Relaxed crystal structures

GaZrO4 (I4/mcm), relaxed in r2SCAN:
{"group": "I4/mcm", "cell": {"a": 5.06, "c": 10.058}, "sites": [["Ga", "4d", 0, 0.5, 0], ["Zr", "4a", 0, 0, 0.25], ["O", "16l", 0.1877, 0.6877, 0.1307]]}

GaZrO4 (C2/m), relaxed in r2SCAN:
{"group": "C2/m", "cell": {"a": 14.44, "b": 3.187, "c": 13.45, "beta": 105.41}, "sites": [["Ga", "4i", 0.3377, 0, 0.9829], ["Ga", "4i", 0.3309, 0, 0.2197], ["Zr", "4i", 0.0283, 0, 0.1719], ["Zr", "4i", 0.7215, 0, 0.3901], ["O", "4i", 0.2572, 0, 0.0829], ["O", "4i", 0.9096, 0, 0.0484], ["O", "4i", 0.4601, 0, 0.2284], ["O", "4i", 0.5989, 0, 0.1257], ["O", "4i", 0.1382, 0, 0.3174], ["O", "4i", 0.8031, 0, 0.2779], ["O", "4i", 0.3071, 0, 0.4654], ["O", "4i", 0.9965, 0, 0.4544]]}

GaZrO4 (P21/c), relaxed in r2SCAN:
{"group": "P2_1/c", "cell": {"a": 20.838, "b": 5.186, "c": 5.314, "beta": 87.3}, "sites": [["Zr", "4e", 0.0676, 0.0383, 0.1531], ["Zr", "4e", 0.1773, 0.9637, 0.6479], ["Ga", "4e", 0.2996, 0.0101, 0.0133], ["Ga", "4e", 0.357, 0.0188, 0.5399], ["O", "4e", 0.0179, 0.3378, 0.3255], ["O", "4e", 0.1093, 0.7563, 0.3885], ["O", "4e", 0.1352, 0.2393, 0.4084], ["O", "4e", 0.2207, 0.6437, 0.4971], ["O", "4e", 0.2685, 0.1446, 0.6116], ["O", "4e", 0.3407, 0.6973, 0.7579], ["O", "4e", 0.3755, 0.1676, 0.8621], ["O", "4e", 0.519, 0.0868, 0.5085]]}

GaZrO4 (P1), relaxed in r2SCAN:
{"group": "P1", "cell": {"a": 31.606, "b": 5.163, "c": 5.311, "alpha": 89.98, "beta": 92.25, "gamma": 87.83}, "sites": [["Ga", "1a", 0.0179, 0.9812, 0.3941], ["Ga", "1a", 0.0179, 0.5184, 0.8941], ["Ga", "1a", 0.0561, 0.981, 0.9421], ["Ga", "1a", 0.0561, 0.5007, 0.4421], ["Ga", "1a", 0.6131, -0.1196, 1.0352], ["Ga", "1a", 0.6131, 0.344, 0.5348], ["Ga", "1a", 0.6574, -0.1587, 0.5886], ["Ga", "1a", 0.6576, 0.3625, 1.0884], ["Ga", "1a", 0.7262, 0.3207, 0.4949], ["Ga", "1a", 0.7263, 0.8517, 0.9949], ["Ga", "1a", 0.7689, 0.3742, 1.051], ["Ga", "1a", 0.7683, 0.7779, 0.5503], ["Zr", "1a", 0.1368, 0.0084, 0.3468], ["Zr", "1a", 0.1369, 0.4361, 0.8468], ["Zr", "1a", 0.2095, 0.9169, 0.8786], ["Zr", "1a", 0.2095, 0.4939, 0.3786], ["Zr", "1a", 0.2989, -0.025, 0.2291], ["Zr", "1a", 0.2989, 0.3946, 0.7291], ["Zr", "1a", 0.3717, 0.8776, 0.7565], ["Zr", "1a", 0.3716, 0.4581, 0.2565], ["Zr", "1a", 0.461, -0.0639, 0.1073], ["Zr", "1a", 0.461, 0.3585, 0.6072], ["Zr", "1a", 0.5336, 0.842, 0.643], ["Zr", "1a", 0.5336, 0.4187, 0.143], ["O", "1a", 0.0057, 0.8353, 0.065], ["O", "1a", 0.0058, 0.6698, 0.565], ["O", "1a", 0.0292, 0.2994, 0.182], ["O", "1a", 0.0292, 0.1948, 0.6819], ["O", "1a", 0.0765, 0.8418, 0.3506], ["O", "1a", 0.0765, 0.6305, 0.8507], ["O", "1a", 0.1084, 0.3358, 0.4826], ["O", "1a", 0.1084, 0.1218, 0.9826], ["O", "1a", 0.1649, 0.7264, 0.6006], ["O", "1a", 0.1649, 0.705, 0.1006], ["O", "1a", 0.1819, 0.2063, 0.6298], ["O", "1a", 0.1819, 0.2172, 0.1298], ["O", "1a", 0.2428, 0.6139, 0.7191], ["O", "1a", 0.2428, 0.7815, 0.2191], ["O", "1a", 0.2657, 0.2768, 0.3882], ["O", "1a", 0.2657, 0.108, 0.8882], ["O", "1a", 0.3272, 0.6849, 0.4777], ["O", "1a", 0.3272, 0.6714, 0.9778], ["O", "1a", 0.3435, 0.1677, 0.5079], ["O", "1a", 0.3435, 0.1811, 1.0079], ["O", "1a", 0.405, 0.5761, 0.5973], ["O", "1a", 0.405, 0.7443, 0.0973], ["O", "1a", 0.4279, 0.2384, 0.2672], ["O", "1a", 0.4279, 0.0714, 0.7671], ["O", "1a", 0.4882, 0.6429, 0.3522], ["O", "1a", 0.4882, 0.6389, 0.8522], ["O", "1a", 0.506, 0.1221, 0.3878], ["O", "1a", 0.506, 0.1516, 0.8878], ["O", "1a", 0.5601, 0.5108, 0.5114], ["O", "1a", 0.5601, 0.7379, 1.0114], ["O", "1a", 0.5976, 0.0091, 0.6656], ["O", "1a", 0.5975, 0.2221, 0.1657], ["O", "1a", 0.6359, 0.5508, 0.8035], ["O", "1a", 0.6359, 0.6623, 0.3034], ["O", "1a", 0.6696, 0.0096, 0.9498], ["O", "1a", 0.6696, 0.1882, 0.4491], ["O", "1a", 0.7126, 0.4994, 1.1317], ["O", "1a", 0.7123, 0.6789, 0.6312], ["O", "1a", 0.7512, 0.0158, 0.2904], ["O", "1a", 0.7507, 0.1458, 0.7904], ["O", "1a", 0.7825, 0.4642, 0.3923], ["O", "1a", 0.7824, 0.6831, 0.8911], ["O", "1a", 0.937, 0.1019, 0.4013], ["O", "1a", 0.913, 0.9308, 0.3545], ["O", "1a", 0.9377, 0.4281, 0.9021], ["O", "1a", 0.9126, 0.6046, 0.8551], ["O", "1a", 0.8528, 0.1024, 0.7892], ["O", "1a", 0.8435, 0.1768, -0.0044]]}

GaZrO4 (P21/c), relaxed in r2SCAN:
{"group": "P2_1/c", "cell": {"a": 10.424, "b": 5.202, "c": 5.413, "beta": 99.44}, "sites": [["Zr", "4e", 0.1091, 0.9523, 0.7907], ["Ga", "4e", 0.3456, 0.0729, 0.2], ["O", "4e", 0.0276, 0.2418, 0.53], ["O", "4e", 0.2064, 0.6634, 0.6575], ["O", "4e", 0.2868, 0.1582, 0.8687], ["O", "4e", 0.4784, 0.9033, 0.4004]]}

GaZrO4 (P-1), relaxed in r2SCAN:
{"group": "P-1", "cell": {"a": 7.401, "b": 6.346, "c": 13.544, "alpha": 89.98, "beta": 105.85, "gamma": 77.49}, "sites": [["Ga", "2i", 0.687, 0.8343, 0.9762], ["Zr", "2i", 0.7018, 0.3143, 0.9853], ["Ga", "2i", 0.6648, 0.8374, 0.221], ["Ga", "2i", 0.661, 0.3319, 0.2253], ["Ga", "2i", 0.0543, 0.9839, 0.1843], ["Zr", "2i", 0.0577, 0.4844, 0.1823], ["Zr", "2i", 0.4416, 0.6424, 0.3906], ["Zr", "2i", 0.4398, 0.1372, 0.3896], ["O", "2i", 0.5128, 0.8782, 0.0832], ["O", "2i", 0.5086, 0.3673, 0.0879], ["O", "2i", 0.824, 0.5581, 0.0489], ["O", "2i", 0.8354, 0.0256, 0.0561], ["O", "2i", 0.9217, 0.7753, 0.2338], ["O", "2i", 0.9135, 0.2641, 0.2252], ["O", "2i", 0.1881, 0.7133, 0.1346], ["O", "2i", 0.1805, 0.1964, 0.1279], ["O", "2i", 0.2681, 0.9339, 0.3155], ["O", "2i", 0.2729, 0.4323, 0.3211], ["O", "2i", 0.604, 0.6009, 0.2784], ["O", "2i", 0.6009, 0.0983, 0.2803], ["O", "2i", 0.6133, 0.8469, 0.4654], ["O", "2i", 0.613, 0.346, 0.4656], ["O", "2i", 0.9924, 0.0031, 0.4545], ["O", "2i", 0.9919, 0.501, 0.4545]]}

GaZrO4 (P-1), relaxed in r2SCAN:
{"group": "P-1", "cell": {"a": 13.483, "b": 13.454, "c": 3.183, "alpha": 83.04, "beta": 83.24, "gamma": 89.64}, "sites": [["Ga", "2i", 0.4849, 0.8994, 0.8041], ["Ga", "2i", 0.1001, 0.4837, 0.708], ["Ga", "2i", 0.2883, 0.0468, 0.8315], ["Ga", "2i", 0.9525, 0.2883, 0.8793], ["Zr", "2i", 0.2632, 0.814, 0.4567], ["Zr", "2i", 0.1825, 0.2598, 0.282], ["Zr", "2i", 0.3297, 0.5665, 0.0508], ["Zr", "2i", 0.4314, 0.3282, 0.6217], ["O", "2i", 0.4279, 0.0406, 0.7639], ["O", "2i", 0.958, 0.4284, 0.8066], ["O", "2i", 0.4064, 0.8634, 0.3607], ["O", "2i", 0.1327, 0.4029, 0.2332], ["O", "2i", 0.2409, 0.9155, 0.9125], ["O", "2i", 0.0809, 0.2347, 0.8477], ["O", "2i", 0.2844, 0.7191, -0.0056], ["O", "2i", 0.2776, 0.2828, 0.7226], ["O", "2i", 0.1086, 0.7516, 0.5703], ["O", "2i", 0.2462, 0.106, 0.3227], ["O", "2i", 0.5471, 0.7692, 0.8393], ["O", "2i", 0.2322, 0.5432, 0.6114], ["O", "2i", 0.4251, 0.6083, 0.4818], ["O", "2i", 0.3911, 0.4234, 0.0932], ["O", "2i", 0.088, 0.9732, 0.3932], ["O", "2i", 0.0214, 0.9266, 0.287]]}

GaZrO4 (C2/m), relaxed in r2SCAN+rVV10:
{"group": "C2/m", "cell": {"a": 14.38, "b": 3.183, "c": 13.402, "beta": 105.35}, "sites": [["Ga", "4i", 0.3375, 0, 0.9827], ["Ga", "4i", 0.3308, 0, 0.2201], ["Zr", "4i", 0.0285, 0, 0.172], ["Zr", "4i", 0.7211, 0, 0.3902], ["O", "4i", 0.2572, 0, 0.083], ["O", "4i", 0.9098, 0, 0.0482], ["O", "4i", 0.4604, 0, 0.2291], ["O", "4i", 0.5998, 0, 0.1265], ["O", "4i", 0.1376, 0, 0.3179], ["O", "4i", 0.8029, 0, 0.2781], ["O", "4i", 0.3076, 0, 0.4652], ["O", "4i", 0.9964, 0, 0.4541]]}

GaZrO4 (P-1), relaxed in r2SCAN:
{"group": "P-1", "cell": {"a": 5.235, "b": 5.386, "c": 15.208, "alpha": 84.12, "beta": 81.96, "gamma": 79.91}, "sites": [["Ga", "2i", 0.108, 0.1361, 0.3047], ["Ga", "2i", 0.2692, 0.9028, 0.5016], ["Ga", "2i", 0.3584, 0.2722, 0.6712], ["Zr", "2i", 0.1594, 0.6699, 0.1875], ["Zr", "2i", 0.2273, 0.2123, 0.9858], ["Zr", "2i", 0.2889, 0.743, 0.8431], ["O", "2i", 0.0148, 0.4556, 0.0851], ["O", "2i", 0.0153, 0.9554, 0.0869], ["O", "2i", 0.0489, 0.1203, 0.4245], ["O", "2i", 0.1381, 0.5283, 0.7348], ["O", "2i", 0.1391, 0.0295, 0.7458], ["O", "2i", 0.2802, 0.5449, 0.4699], ["O", "2i", 0.3343, 0.8179, 0.2779], ["O", "2i", 0.352, 0.312, 0.2346], ["O", "2i", 0.413, 0.0869, 0.5749], ["O", "2i", 0.4618, 0.87, 0.9377], ["O", "2i", 0.4765, 0.3788, 0.89], ["O", "2i", 0.5071, 0.5505, 0.5798]]}
